Relaxed structures from a DFT study of these cases:
- bulk polar (Pca21) Hf0.5Zr0.5O2; ordered alloy, stress-free
- bulk rock-salt TaN; stress-free
- a shorted capacitor of polar (Pca21) Hf0.5Zr0.5O2 (001) between Ta-ended TaN(111) electrodes; 4 cation planes thick, ordered alloy, rock-salt TaN strained to fit the film, abrupt single-domain model

They can include metastable forms, forms that only their symmetry keeps from distorting, and reference structures, such as a clean host or a free molecule. Many lattices were held, and may come from another functional. Learned potentials proposed many of the starting structures, and made any amorphous part.

A periodic stack of film and electrode (12 Hf, 30 N, 48 O, 40 Ta and 12 Zr atoms), relaxed in r2SCAN+rVV10 with its third lattice vector free:
142
Lattice="5.2453 0 0 0.0046 15.1053 0 1.634 2.5392 20.9596" pbc="T T T"
Zr 2.546 2.984 0.025
Zr 2.485 13.174 0.016
Zr 2.539 8.228 0.051
Hf 5.115 10.548 0.133
Hf 5.188 5.593 0.209
O 3.436 1.347 0.703
O 0.8 2.129 0.676
O 3.422 6.54 0.707
O 0.824 7.265 0.724
O 3.359 11.442 0.744
O 0.767 12.184 0.706
O 4.105 4.084 1.134
O 4.091 14.101 1.121
O 1.486 4.532 1.17
O 1.421 14.607 1.156
O 4.081 9.12 1.27
O 1.435 9.571 1.282
Zr 2.888 0.401 2.51
Hf 0.259 3.105 2.485
Zr 2.86 5.496 2.537
Hf 0.227 13.188 2.514
Hf 0.264 8.22 2.594
Zr 2.863 10.548 2.627
O 4.668 1.399 3.144
O 2.049 2.178 3.072
O 4.708 6.397 3.061
O 4.704 11.411 3.108
O 2.032 12.323 3.083
O 2.034 7.222 3.168
O 3.971 4.079 3.713
O 1.319 4.49 3.716
O 3.96 14.128 3.735
O 3.973 9.073 3.832
O 1.309 9.562 3.843
O 1.312 14.6 3.752
Zr 2.572 3.074 4.977
Hf 5.169 5.46 4.988
Hf 5.144 15.517 5.029
Zr 2.51 8.137 5.109
Hf 5.072 10.476 5.105
Zr 2.449 13.199 5.05
O 3.239 11.368 5.384
O 0.651 12.267 5.492
O 3.381 1.353 5.559
O 0.806 2.128 5.609
O 3.397 6.388 5.555
O 0.712 7.189 5.622
O 1.459 4.499 6.249
O 4.122 4.077 6.305
O 4.014 14.113 6.275
O 3.949 9.056 6.445
O 1.325 9.542 6.365
O 1.33 14.633 6.374
Hf 5.622 3.146 7.468
Zr 2.899 5.339 7.535
Zr 2.719 10.577 7.527
Hf 5.406 13.181 7.497
Hf 5.532 8.231 7.616
Zr 2.963 15.372 7.628
O 4.652 11.287 7.76
O 2.081 12.537 7.795
O 1.798 6.931 8.033
O 4.307 1.761 8.055
O 1.727 1.806 8.404
O 4.455 6.659 8.529
Ta 4.594 11.199 9.814
Ta 1.943 12.644 9.872
Ta 4.309 2.126 10.035
Ta 1.714 3.603 9.995
Ta 4.303 5.15 10.115
Ta 1.812 6.648 10.062
Ta 4.289 8.108 10.222
Ta 1.814 9.66 10.186
Ta 4.356 14.145 10.193
Ta 1.684 15.728 10.178
N 5.379 12.6 11.236
N 5.215 3.594 11.312
N 5.361 6.6 11.301
N 5.217 9.702 11.276
N 5.17 15.748 11.356
N 2.53 2.117 11.509
N 2.508 5.069 11.49
N 2.57 11.208 11.458
N 2.508 14.213 11.477
N 2.479 8.115 11.568
Ta 5.87 5.075 12.739
Ta 3.524 6.601 12.66
Ta 5.88 8.149 12.698
Ta 3.557 9.669 12.684
Ta 5.895 11.186 12.697
Ta 3.586 12.683 12.684
Ta 5.888 14.147 12.678
Ta 5.884 2.113 12.761
Ta 3.57 3.57 12.785
Ta 3.537 15.701 12.755
N 1.694 6.626 13.837
N 1.681 9.662 13.836
N 1.689 3.592 13.916
N 1.718 12.684 13.855
N 1.682 15.674 13.881
N 4.143 8.143 14.137
N 4.136 11.158 14.14
N 4.115 5.122 14.182
N 4.17 14.174 14.182
N 4.132 2.068 14.265
Ta 2.269 5.137 15.335
Ta 5.2 6.628 15.289
Ta 2.293 8.154 15.276
Ta 5.21 9.66 15.323
Ta 2.295 11.161 15.313
Ta 5.222 12.643 15.334
Ta 2.312 14.184 15.323
Ta 2.272 2.087 15.395
Ta 5.176 3.623 15.382
Ta 5.215 15.663 15.37
N 3.282 6.619 16.713
N 3.308 9.663 16.722
N 3.331 15.646 16.749
N 3.267 3.63 16.775
N 5.876 5.117 16.841
N 5.882 8.125 16.778
N 5.904 11.161 16.834
N 3.297 12.632 16.755
N 5.941 14.113 16.83
N 5.875 2.125 16.886
Ta 4.984 6.654 18.1
Ta 2.414 8.145 18.071
Ta 5.053 9.67 18.14
Ta 2.48 14.171 18.148
Ta 5.011 3.631 18.224
Ta 2.37 5.126 18.175
Ta 2.42 11.116 18.163
Ta 5.021 12.651 18.161
Ta 5.086 15.647 18.18
Ta 2.454 17.188 18.209
O 5.942 8.095 19.349
O 3.208 6.683 19.421
O 6.031 14.047 19.391
O 5.785 5.251 19.462
O 5.869 11.209 19.536
O 3.174 12.547 19.561
Hf 6.824 2.962 20.95
